Relaxed structures from a DFT study of N on O's site in amorphous InGaZnO4

They can include metastable forms and reference structures, such as a clean host or a free molecule. Learned potentials proposed many of the starting structures, and made any amorphous part.

A periodic cell (Ga24In24NO95Zn24, charge -1), relaxed in HSE06:
168
Lattice="12.9591 0 0 0 12.9591 0 0 0 12.9591" pbc="T T T"
O 7.558 0.493 0.113
O 3.322 5.737 0.221
Zn 1.176 10.188 0.183
O 10.398 0.619 0.263
In 5.351 6.178 0.354
Zn 11.31 9.807 0.485
In 10.262 2.648 0.587
Zn 8.776 8.312 0.794
In 12.057 6.93 0.95
O 0.43 0.954 1.128
O 7.665 6.801 1.206
O 2.756 9.694 1.152
Zn 11.82 12.739 1.169
O 9.623 4.477 1.262
O 12.646 10.968 1.3
O 6.652 2.624 1.532
In 2.552 4.304 1.542
O 10.521 8.326 1.483
In 4.314 11.033 1.578
O 3.432 12.894 1.62
O 6.069 9.588 1.7
O 8.88 11.403 1.692
Ga 7.091 0.885 1.855
O 3.936 2.865 2.024
Zn 1.601 12.65 2.137
O 5.37 5.356 2.2
O 0.836 7.069 2.222
Ga 7.26 10.871 2.318
O 6.104 12.354 2.298
O 0.65 3.995 2.368
O 10.981 2.534 2.605
Ga 5.524 3.582 2.625
In 2.251 8.444 2.68
Ga 3.665 1.275 2.868
O 11.533 6.016 2.935
O 8.463 0.931 3.099
In 12.931 2.108 3.059
Ga 7.81 6.637 3.062
O 4.103 7.765 3.125
O 11.67 12.535 3.158
In 10.229 4.36 3.289
Ga 0.467 5.603 3.262
Ga 12.548 10.905 3.25
Zn 9.782 12.411 3.289
O 1.399 11.178 3.351
O 1.911 1.27 3.496
O 2.784 5.25 3.527
O 8.301 4.962 3.742
Zn 10.648 7.835 3.651
Ga 4.54 6.056 3.808
O 4.196 10.751 3.8
In 5.502 9.05 3.963
O 11.923 9.365 3.977
O 5.054 1.274 4.084
O 6.295 6.942 4.123
N 8.732 7.951 4.113
O 7.076 10.461 4.077
O 5.356 4.096 4.422
Zn 5.413 12.236 4.356
O 1.929 8.883 4.693
Zn 8.79 9.874 4.848
Ga 2.442 10.828 4.922
In 7.953 1.241 4.999
O 12.925 1.743 5.127
O 0.529 5.425 5.079
O 9.606 11.621 5.095
Zn 7.133 4.589 5.203
O 10.861 4.015 5.358
O 2.954 12.623 5.422
Ga 1.727 1.161 5.456
In 2.431 4.75 5.611
O 11.292 7.165 5.634
Ga 7.442 7.658 5.642
O 4.006 6.263 5.72
O 6.744 12.728 5.732
O 2.769 2.708 5.848
In 12.892 8.924 5.806
In 4.874 2.522 5.898
Ga 11.853 5.43 5.933
O 7.074 2.783 6.039
O 0.638 10.913 5.968
O 5.912 8.702 6.066
Zn 11.412 2.244 6.181
In 3.056 8.083 6.348
O 9.516 1.332 6.411
O 7.089 6.021 6.588
O 8.677 8.833 6.641
O 3.4 10.154 6.582
Ga 9.835 12.403 6.727
Ga 10.256 7.906 6.981
O 1.171 7.897 7.154
O 1.327 0.404 7.297
O 11.4 9.307 7.293
Ga 0.098 11.928 7.337
Ga 5.339 6.007 7.377
In 3.377 12.169 7.42
O 4.74 1.038 7.464
O 4.811 4.197 7.494
Ga 6.339 12.829 7.484
O 11.452 12.778 7.516
Zn 8.104 2.378 7.683
O 2.076 5.078 7.703
O 12.2 5.436 7.724
O 4.305 7.457 8.026
In 5.335 9.45 7.993
O 8.728 11.735 8.034
O 12.399 2.457 8.134
O 5.315 11.491 8.085
O 9.684 6.746 8.259
Zn 8.53 9.825 8.336
Zn 8.108 5.65 8.407
In 0.82 6.543 8.629
O 7.131 0.994 8.679
Zn 1.356 1.746 8.685
Ga 3.356 4.213 8.654
O 8.455 3.802 8.832
Ga 12.167 4.071 8.9
O 6.296 6.061 9.146
Zn 11.837 9.556 9.147
O 0.008 11.141 9.08
Zn 11.585 0.949 9.166
O 6.999 9.116 9.225
O 2.968 2.549 9.296
O 2.695 12.281 9.357
In 4.881 1.562 9.547
Zn 8.553 0 9.595
O 9.885 1.405 9.845
O 12.281 7.701 9.808
O 4.103 9.473 9.801
O 9.911 9.291 9.858
O 10.825 4.387 10.134
In 3.997 7.448 10.142
Ga 9.411 3.148 10.243
O 0.45 4.65 10.168
O 3.871 5.197 10.181
In 10.316 7.056 10.222
Ga 1.092 12.057 10.232
O 0.35 0.837 10.427
Zn 5.896 4.669 10.427
O 1.98 7.057 10.386
Zn 7.027 7.605 10.385
O 5.914 2.804 10.751
In 3.836 11.219 10.821
O 4.981 12.946 10.787
O 8.476 6.48 10.903
Ga 9.023 10.156 11.2
O 8.179 11.833 11.156
Zn 0.484 7.654 11.41
In 2.189 5.096 11.519
Ga 12.044 4.815 11.643
O 1.827 11.269 11.689
O 5.419 7.614 11.766
Zn 6.359 12.431 11.929
O 8.804 3.234 11.969
O 10.802 6.184 12.209
O 7.949 9.116 12.25
In 0.649 1.939 12.269
O 6.568 4.864 12.321
O 10.284 10.921 12.309
O 11.926 3.125 12.362
Zn 6.825 2.844 12.46
O 0.385 5.871 12.514
O 5.113 10.953 12.519
O 2.086 3.306 12.58
In 8.623 5.393 12.687
Zn 6.032 9.266 12.666
O 12.844 8.71 12.809
Ga 9.113 12.316 12.927
